Relaxed surfaces of TaV2Mo2C3 (I4/mmm)

Miller indices refer to the conventional cell with roughly a = 3.0 Å, c = 20.1 Å. A slab's termination, or an adsorbate's site, needn't be the most stable one. Unless it was free, the lattice is the bulk crystal's, which may come from another functional.

A (110) slab (15 C, 10 Mo, 5 Ta and 10 V atoms), relaxed in PBEsol:
40
Lattice="4.2867 0 0 -2.1433 9.8402 0 0 0 23.4733" pbc="T T F"
C 2.143 0 7.377
C 0 2.173 7.406
Mo 0 4.177 7.446
Mo 2.143 5.664 7.446
C 2.143 7.667 7.406
Ta 0 0 7.532
V 2.143 2.024 7.659
V 0 7.817 7.659
Mo 2.143 4.206 9.544
Mo 0 5.634 9.544
C 0 0 9.577
Ta 2.143 0 9.634
V 0 2.152 9.644
C 2.143 2.153 9.621
C 0 7.687 9.621
V 2.143 7.688 9.644
Ta 0 0 11.737
C 2.143 0 11.737
V 2.143 2.133 11.737
C 0 2.179 11.737
Mo 0 4.207 11.737
Mo 2.143 5.634 11.737
V 0 7.707 11.737
C 2.143 7.661 11.737
Ta 2.143 0 13.839
V 0 2.152 13.829
V 2.143 7.688 13.829
C 0 0 13.896
C 2.143 2.153 13.852
Mo 2.143 4.206 13.93
Mo 0 5.634 13.93
C 0 7.687 13.852
V 2.143 2.024 15.814
V 0 7.817 15.814
Ta 0 0 15.941
Mo 0 4.177 16.027
Mo 2.143 5.664 16.027
C 2.143 0 16.096
C 0 2.173 16.068
C 2.143 7.667 16.068

A (001) slab (6 C, 4 Mo, 2 Ta and 4 V atoms), relaxed in PBEsol with the first 7 atoms held:
16
Lattice="3.0311 0 0 0 3.0311 0 0 0 32.4835" pbc="T T F"
Mo 1.516 1.516 13.113
C 1.516 1.516 15.12
V 0 0 15.193
C 0 0 17.29
Ta 1.516 1.516 17.29
V 0 0 19.387
C 1.516 1.516 19.461
C 1.516 1.516 7.41
Ta 0 0 7.579
C 0 0 9.596
V 1.516 1.516 9.616
Mo 0 0 11.611
Mo 1.516 1.516 21.478
Mo 0 0 22.914
V 1.516 1.516 24.801
C 0 0 25

A (112) slab (15 C, 10 Mo, 5 Ta and 10 V atoms), relaxed in PBEsol:
40
Lattice="4.2867 0 0 0 10.071 0 0 0 25.0548" pbc="T T F"
Mo 0 5.172 7.663
C 0 7.088 7.861
V 2.143 7.231 8.132
C 2.143 9.226 8.279
Ta 0 9.194 8.439
C 0 1.235 8.756
V 2.143 1.047 8.991
Mo 0 3.165 9.254
Mo 2.143 4.714 9.348
V 0 6.6 10.029
C 2.143 6.627 9.998
C 0 8.732 10.425
Ta 2.143 8.73 10.485
C 2.143 0.761 10.948
V 0 0.732 10.982
Mo 2.143 2.768 11.308
Mo 0 4.142 11.592
C 0 6.128 12.042
V 2.143 6.135 12.056
Ta 0 8.246 12.527
C 2.143 8.246 12.527
C 0 0.293 13.013
V 2.143 0.287 12.999
Mo 0 2.28 13.463
Mo 2.143 3.654 13.747
V 0 5.69 14.073
C 2.143 5.661 14.107
C 0 7.761 14.629
Ta 2.143 7.762 14.57
V 0 9.893 15.026
C 2.143 9.866 15.056
Mo 2.143 1.708 15.706
Mo 0 3.256 15.801
V 2.143 5.375 16.063
C 0 5.186 16.298
Ta 0 7.298 16.615
C 2.143 7.266 16.775
V 2.143 9.262 16.923
C 0 9.404 17.194
Mo 0 1.249 17.392

A (114) slab (18 C, 12 Mo, 6 Ta and 12 V atoms), relaxed in PBEsol:
48
Lattice="4.2867 0 0 2.1433 10.7334 0 0 0 28.0612" pbc="T T F"
Mo 2.143 3.223 8.23
C 2.143 5.214 8.293
V 4.287 5.379 8.593
C 4.287 7.329 9.047
Ta 2.143 7.258 9.2
Mo 4.287 2.745 9.521
C 2.143 9.294 9.911
V 4.287 9.082 10.105
V 2.143 4.517 10.359
C 4.287 4.535 10.357
Mo 4.287 0.392 10.725
Mo 2.143 1.814 11.11
C 2.143 6.521 11.102
Ta 4.287 6.513 11.161
V 2.143 8.415 12.022
C 4.287 8.469 12.001
C 2.143 3.561 12.184
V 4.287 3.661 12.25
Mo 4.287 10.344 12.752
Ta 2.143 5.617 13.052
C 4.287 5.621 13.078
Mo 4.287 0.894 13.253
C 2.143 7.597 13.936
V 4.287 7.584 13.935
C 4.287 2.742 14.125
V 2.143 2.755 14.126
Mo 2.143 9.445 14.808
C 2.143 4.718 14.983
Ta 4.287 4.722 15.009
Mo 4.287 10.729 15.309
V 2.143 6.678 15.811
C 4.287 6.778 15.877
V 4.287 1.924 16.039
C 2.143 1.87 16.06
Ta 2.143 3.826 16.9
C 4.287 3.818 16.96
Mo 4.287 8.524 16.951
Mo 2.143 9.946 17.337
C 2.143 5.804 17.704
V 4.287 5.822 17.702
V 2.143 1.257 17.956
C 4.287 1.045 18.15
Mo 2.143 7.593 18.54
Ta 4.287 3.081 18.861
C 2.143 3.01 19.015
V 2.143 4.96 19.468
C 4.287 5.125 19.769
Mo 4.287 7.116 19.832
